Relaxed point defects in HgBe7Te8 (C2)

Each is one defect in a periodic cell, named by the atoms that it adds and removes. Nearby atoms may have rearranged, and its site needn't be the most stable one. Unless it was free, the lattice is the bulk crystal's, which may come from another functional.

One interstitial H atom (Be21HHg3Te24, charge +1), loosely relaxed in r2SCAN+rVV10:
49
Lattice="-6.4066 8.6265 0.0009 -6.4066 -8.6265 0.0009 -5.1382 0 10.2852" pbc="T T T"
Hg -6.965 -2.468 0.16
Te -8.561 -4.566 0.698
Te -2.109 -1.639 0.674
Te -8.494 1.237 0.676
Be -10.257 -2.885 1.332
Be -3.787 0.014 1.298
Be -10.202 2.825 1.382
Te -12.137 1.582 2.121
Te -5.748 4.472 2.128
Te -5.694 -1.227 2.193
Be -7.703 -5.749 2.644
Be -7.732 5.759 2.617
Be -7.725 0.041 2.662
Te -9.607 -1.421 3.22
Te -3.199 1.452 3.22
Te -9.616 4.329 3.227
Be -5.097 -2.862 3.918
Be -11.502 0.027 3.893
Be -5.099 2.911 3.886
Te -7.056 -4.256 4.447
Te -13.466 -1.383 4.437
Te -7.058 1.517 4.47
Be -8.952 -2.846 5.103
Be -2.555 0.014 5.095
Be -8.962 2.907 5.117
Te -10.86 -4.245 5.759
Te -4.451 -1.382 5.777
Te -10.86 1.492 5.765
Be -12.832 -2.862 6.299
Be -6.405 0.036 6.323
Be -12.808 2.91 6.316
Te -8.3 -1.419 6.986
Te -14.72 1.464 6.977
Te -8.309 4.337 6.994
Be -10.228 -5.773 7.527
Be -10.168 0.026 7.59
Be -10.183 5.769 7.598
Te -12.2 -1.239 8.029
Te -5.785 1.586 8.106
Te -12.162 4.46 8.09
Be -7.616 -2.84 8.865
Be -14.133 0.012 8.879
Be -7.699 2.865 8.868
Te -9.259 -4.619 9.478
Te -15.82 -1.631 9.542
Te -9.401 1.241 9.53
H -10.506 -3.556 9.885
Hg -11.508 2.866 10.261
Hg -11.532 8.604 10.255

One interstitial H atom (Be21HHg3Te24, charge -1), loosely relaxed in r2SCAN+rVV10:
49
Lattice="-6.4066 8.6265 0.0009 -6.4066 -8.6265 0.0009 -5.1382 0 10.2852" pbc="T T T"
Hg -6.389 -2.826 0.045
Te -8.527 -4.516 0.657
Te -2.168 -1.627 0.693
Te -8.557 1.225 0.678
Be -3.914 -0.003 1.317
Be -10.249 2.858 1.29
Be -10.229 -2.905 1.353
Te -12.174 1.599 2.111
Te -5.751 4.46 2.124
Te -5.731 -1.287 2.187
Be -7.786 -5.787 2.581
Be -7.713 -0.009 2.59
Be -7.741 5.766 2.618
Te -9.656 -1.407 3.235
Te -3.246 1.425 3.222
Te -9.561 4.25 3.19
Be -11.557 0.04 3.883
Be -5.109 2.902 3.896
Te -7.247 -4.256 4.362
Te -7.027 1.452 4.445
Be -4.98 -3.382 4.51
Te -13.505 -1.387 4.462
Be -9.053 -2.833 5.129
Be -8.899 2.84 5.087
Be -9.001 -8.593 5.169
H -11.063 4.356 5.597
Te -10.83 1.469 5.745
Te -10.918 -4.274 5.796
Te -4.475 -1.384 5.844
Be -12.128 3.528 6.013
Be -12.861 -2.849 6.35
Be -6.437 0.009 6.344
Te -8.362 -1.426 7.004
Te -14.748 1.441 7.013
Te -8.357 4.336 7.004
Be -10.217 -5.81 7.598
Be -10.257 0.007 7.611
Be -10.215 5.817 7.712
Te -12.243 -1.289 8.121
Te -5.843 1.584 8.116
Te -12.206 4.535 8.197
Be -7.767 -2.882 8.918
Be -14.179 0.01 8.876
Be -7.748 2.876 8.886
Te -9.471 -4.518 9.529
Te -9.454 1.253 9.529
Te -15.824 -1.62 9.625
Hg -5.176 -0.032 10.254
Hg -11.585 2.826 10.27

One interstitial H atom (Be21HHg3Te24, atomic moments summing to 0.7 μB), loosely relaxed in r2SCAN+rVV10:
49
Lattice="-6.4066 8.6265 0.0009 -6.4066 -8.6265 0.0009 -5.1382 0 10.2852" pbc="T T T"
Hg -6.315 -2.909 0.006
Hg -12.796 0.034 0.061
Hg -6.39 2.95 0.066
Te -8.517 -4.435 0.736
Te -2.097 -1.597 0.722
Te -8.5 1.297 0.733
Be -3.813 0.012 1.343
Be -10.259 -2.84 1.38
Be -10.201 2.935 1.364
Te -5.722 -1.24 2.169
Te -12.118 1.663 2.176
Te -5.715 4.511 2.201
Be -7.71 -5.688 2.655
Be -7.709 0.047 2.656
Be -7.683 5.783 2.653
Te -3.122 1.434 3.232
Te -9.599 -1.36 3.26
Te -9.593 4.377 3.277
Be -5.092 -2.811 3.935
Be -11.496 0.083 3.938
Te -7.059 -4.211 4.505
Te -13.432 -1.36 4.488
Te -7.109 1.482 4.538
Be -4.874 2.463 4.594
Be -8.936 -2.781 5.146
Be -15.31 0.003 5.131
Be -8.967 2.943 5.166
H -4.482 1.68 5.718
Te -10.889 -4.055 5.805
Te -4.474 -1.339 5.812
Te -10.873 1.54 5.824
Be -12.868 -2.768 6.409
Be -6.5 0.007 6.435
Be -12.828 2.948 6.384
Be -10.493 -6.182 6.842
Te -14.698 1.47 7.025
Te -8.362 -1.419 7.087
Te -8.329 4.374 7.053
Be -10.221 5.795 7.642
Be -10.23 0.047 7.657
Te -12.219 -1.228 8.194
Te -5.874 1.597 8.187
Te -12.205 4.509 8.157
Be -7.734 -2.897 8.981
Be -14.135 0.038 8.973
Be -7.736 2.923 8.975
Te -9.403 -4.532 9.566
Te -15.849 -1.585 9.58
Te -9.443 1.292 9.592
